Relaxed crystal structures

CeFe5P3 (Cmcm), relaxed in PBE:
{"group": "Cmcm", "cell": {"a": 3.718, "b": 11.799, "c": 10.868}, "sites": [["Ce", "4c", 0, 0.8233, 0.25], ["Fe", "4a", 0, 0, 0], ["Fe", "8f", 0, 0.5427, 0.1401], ["Fe", "8f", 0, 0.1907, 0.0641], ["P", "4c", 0, 0.1056, 0.25], ["P", "8f", 0, 0.3712, 0.0425]]}
